Relaxed structures: TiAl3

Films of TiAl3 with (111) faces were cut to different thicknesses. Each has the bulk's composition, and bare surfaces. The in-plane lattice was held at the bulk's, and all atoms relaxed.

The (111) surface of TiAl3 (Pm-3m), 4.6 Å film, relaxed in r2SCAN:
8
Lattice="5.5946 0 0 -2.7973 4.8451 0 0 0 15.2796" pbc="T T F"
Al 0 1.564 6.333
Al -1.443 4.063 6.333
Al 1.443 4.063 6.333
Ti 2.797 1.615 6.744
Ti 0 3.23 8.536
Al 1.355 0.782 8.946
Al 4.24 0.782 8.946
Al 2.797 3.281 8.946

The (111) surface of TiAl3 (Pm-3m), 4.6 Å film, relaxed in PBEsol:
8
Lattice="5.5838 0 0 -2.7919 4.8357 0 0 0 15.2796" pbc="T T F"
Al 0 1.567 6.341
Al -1.435 4.052 6.341
Al 1.435 4.052 6.341
Ti 2.792 1.612 6.737
Ti 0 3.224 8.543
Al 1.357 0.783 8.939
Al 4.227 0.783 8.939
Al 2.792 3.269 8.939

The (111) surface of TiAl3 (Pm-3m), 6.8 Å film, relaxed in r2SCAN:
12
Lattice="5.5946 0 0 -2.7973 4.8451 0 0 0 17.5593" pbc="T T F"
Al 0 1.615 6.325
Al -1.399 4.037 6.325
Al 1.399 4.037 6.325
Ti 2.797 1.615 6.667
Al 1.399 0.808 8.78
Al 4.196 0.808 8.78
Ti 0 3.23 8.78
Al 2.797 3.23 8.78
Ti 0 0 10.893
Al 2.797 0 11.235
Al -1.399 2.423 11.235
Al 1.399 2.423 11.235

The (111) surface of TiAl3 (Pm-3m), 6.8 Å film, relaxed in PBEsol:
12
Lattice="5.5838 0 0 -2.7919 4.8357 0 0 0 17.5593" pbc="T T F"
Al 0 1.613 6.324
Al -1.395 4.029 6.324
Al 1.395 4.029 6.324
Ti 2.792 1.612 6.677
Al 1.396 0.806 8.78
Al 4.188 0.806 8.78
Ti 0 3.224 8.78
Al 2.792 3.224 8.78
Ti 0 0 10.882
Al -1.395 2.418 11.235
Al 1.395 2.418 11.235
Al 0 4.835 11.235

The (111) surface of TiAl3 (Pm-3m), 9.1 Å film, relaxed in r2SCAN:
16
Lattice="5.5946 0 0 -2.7973 4.8451 0 0 0 19.8389" pbc="T T F"
Al 0 1.622 6.32
Al -1.392 4.034 6.32
Al 1.392 4.034 6.32
Ti 2.797 1.615 6.631
Al 1.378 0.796 8.745
Al 4.216 0.796 8.745
Al 2.797 3.253 8.745
Ti 0 3.23 8.851
Ti 0 0 10.988
Al -1.378 2.434 11.094
Al 1.378 2.434 11.094
Al 0 4.822 11.094
Ti 2.797 1.615 13.208
Al 0 1.608 13.518
Al -1.405 4.041 13.518
Al 1.405 4.041 13.518

The (111) surface of TiAl3 (Pm-3m), 9.1 Å film, relaxed in PBEsol:
16
Lattice="5.5838 0 0 -2.7919 4.8357 0 0 0 19.8389" pbc="T T F"
Al 0 1.621 6.319
Al -1.388 4.025 6.319
Al 1.388 4.025 6.319
Ti 2.792 1.612 6.645
Al 1.377 0.795 8.746
Al 4.207 0.795 8.746
Al 2.792 3.246 8.746
Ti 0 3.224 8.859
Ti 0 0 10.98
Al -1.377 2.429 11.093
Al 1.377 2.429 11.093
Al 0 4.814 11.093
Ti 2.792 1.612 13.194
Al 0 1.603 13.52
Al -1.404 4.034 13.52
Al 1.404 4.034 13.52

The (111) surface of TiAl3 (Pm-3m), 11.4 Å film, relaxed in r2SCAN:
20
Lattice="5.5946 0 0 -2.7973 4.8451 0 0 0 22.1185" pbc="T T F"
Al 0 1.621 6.312
Al -1.393 4.034 6.312
Al 1.393 4.034 6.312
Ti 2.797 1.615 6.632
Al 1.381 0.797 8.741
Al 4.214 0.797 8.741
Al 2.797 3.251 8.741
Ti 0 3.23 8.832
Ti 0 0 11.059
Al 2.797 0 11.059
Al -1.399 2.423 11.059
Al 1.399 2.423 11.059
Ti 2.797 1.615 13.287
Al 0 1.594 13.377
Al -1.417 4.048 13.377
Al 1.417 4.048 13.377
Ti 0 3.23 15.487
Al 1.404 0.811 15.807
Al 4.191 0.811 15.807
Al 2.797 3.224 15.807

The (111) surface of TiAl3 (Pm-3m), 11.4 Å film, relaxed in PBEsol:
20
Lattice="5.5838 0 0 -2.7919 4.8357 0 0 0 22.1185" pbc="T T F"
Al 0 1.619 6.312
Al -1.39 4.026 6.312
Al 1.39 4.026 6.312
Ti 2.792 1.612 6.649
Al 1.378 0.796 8.744
Al 4.206 0.796 8.744
Al 2.792 3.244 8.744
Ti 0 3.224 8.842
Ti 0 0 11.059
Al 2.792 0 11.059
Al -1.396 2.418 11.059
Al 1.396 2.418 11.059
Ti 2.792 1.612 13.277
Al 0 1.591 13.374
Al -1.414 4.04 13.374
Al 1.414 4.04 13.374
Ti 0 3.224 15.469
Al 1.402 0.81 15.806
Al 4.182 0.81 15.806
Al 2.792 3.217 15.806
